Relaxed surfaces of Ti3Ta2C4 (C2/m)

Miller indices refer to the conventional cell with roughly a = 10.2 Å, b = 3.1 Å, c = 7.5 Å, beta = 119.4°. A slab's termination, or an adsorbate's site, needn't be the most stable one. Unless it was free, the lattice is the bulk crystal's, which may come from another functional.

A (31-2) slab (20 C, 10 Ta and 15 Ti atoms), relaxed in r2SCAN:
45
Lattice="6.8024 0 0 -0.1449 6.9648 0 0 0 23.9883" pbc="T T F"
C 2.048 0.722 7.482
C 6.077 2.088 7.518
C 0.583 4.852 7.485
C 4.59 6.206 7.54
Ti 2.522 5.72 7.574
Ti 4.116 1.245 7.698
Ta 1.253 2.752 7.69
Ta 5.397 4.198 7.7
Ti -0.139 6.942 7.683
Ti 2.001 0.741 9.681
C 4.043 1.34 9.796
Ti 6.092 2.03 9.827
C 1.335 2.771 9.762
C 5.368 4.139 9.782
Ta 0.596 4.85 9.799
Ta 4.655 6.259 9.821
C -0.125 6.944 9.778
Ti 3.412 3.327 9.9
Ti 1.275 2.826 11.856
Ta 4.089 1.347 12.006
C 6.111 2.047 11.986
C 3.33 3.415 11.998
Ti 5.386 4.12 11.994
C 0.64 4.825 11.99
C 4.661 6.193 12.003
Ta -0.119 6.893 11.983
Ti 2.695 5.415 12.132
Ti 0.558 4.913 14.088
C 4.095 1.296 14.211
Ta 6.117 1.981 14.168
Ta 3.374 3.391 14.19
C 5.405 4.101 14.207
C 2.635 5.469 14.226
Ti 4.68 6.21 14.161
C -0.073 6.9 14.192
Ti 2.114 0.534 14.307
Ti -0.001 0.031 16.29
Ti 4.108 1.298 16.305
Ta 5.376 4.043 16.289
Ta 2.717 5.488 16.298
C 6.182 2.035 16.449
Ti 1.448 2.521 16.414
C 2.066 0.553 16.507
C 3.387 3.388 16.503
C 4.695 6.152 16.47

A (101) slab (20 C, 10 Ta and 15 Ti atoms), relaxed in r2SCAN:
45
Lattice="3.1038 0 0 0 15.7513 0 0 0 23.535" pbc="T T F"
C 0 12.666 7.358
C 0 0.061 7.462
C 0 3.161 7.491
C 0 6.257 7.457
Ti 1.552 7.594 7.518
Ti 1.552 11.305 7.532
Ti 1.552 1.639 7.595
Ta 1.552 14.302 7.564
Ta 1.552 4.653 7.828
C 1.552 7.911 9.577
Ta 0 9.474 9.637
C 1.552 11.076 9.569
Ti 0 12.636 9.634
C 1.552 14.201 9.614
Ta 0 0.035 9.702
C 1.552 1.584 9.684
Ti 0 3.013 9.68
Ti 0 6.477 9.665
Ti 1.552 14.048 11.722
Ti 1.552 1.774 11.813
C 0 3.202 11.767
Ta 1.552 4.754 11.784
C 0 6.35 11.776
Ti 1.552 7.911 11.768
C 0 9.472 11.759
Ta 1.552 11.068 11.751
C 0 12.621 11.768
Ta 0 0.036 13.833
C 1.552 1.621 13.921
Ti 0 3.186 13.901
Ta 0 6.348 13.898
Ti 0 9.345 13.87
Ti 0 12.809 13.855
C 1.552 14.238 13.851
C 1.552 4.746 13.966
C 1.552 7.911 13.958
Ta 1.552 11.169 15.707
Ti 1.552 14.183 15.94
Ta 1.552 1.52 15.971
Ti 1.552 4.517 16.003
Ti 1.552 8.228 16.017
C 0 12.661 16.044
C 0 0.01 16.073
C 0 9.566 16.078
C 0 3.156 16.177

A (201) slab (16 C, 8 Ta and 12 Ti atoms), relaxed in r2SCAN:
36
Lattice="3.1038 0 0 1.5519 11.2391 0 0 0 26.2884" pbc="T T F"
Ti 1.552 8.65 7.537
C 3.104 7.349 7.751
C 3.104 4.329 8.359
Ta 1.552 5.843 8.416
Ti 1.552 2.862 8.745
C 3.104 1.292 8.895
Ta 3.104 11.048 9.199
C 1.552 9.405 9.449
Ti 3.104 8.026 9.849
Ti 3.104 4.588 10.545
C 1.552 3.192 10.818
Ta 3.104 1.663 11.078
C 1.552 0.096 11.29
Ti 1.552 9.818 11.599
C 3.104 8.273 11.928
Ta 1.552 6.717 12.261
C 3.104 5.179 12.552
Ti 1.552 3.795 12.881
Ti 1.552 0.359 13.408
C 1.552 10.214 13.736
Ta 3.104 8.676 14.028
C 1.552 7.12 14.361
Ti 3.104 5.575 14.689
C 1.552 4.058 14.999
Ta 3.104 2.491 15.21
C 1.552 0.962 15.47
Ti 1.552 10.805 15.743
Ti 1.552 7.367 16.439
C 3.104 5.988 16.84
Ta 1.552 4.345 17.089
C 3.104 2.861 17.394
Ti 1.552 1.292 17.543
Ta 3.104 9.55 17.872
C 1.552 11.064 17.929
C 1.552 8.044 18.538
Ti 3.104 6.743 18.751
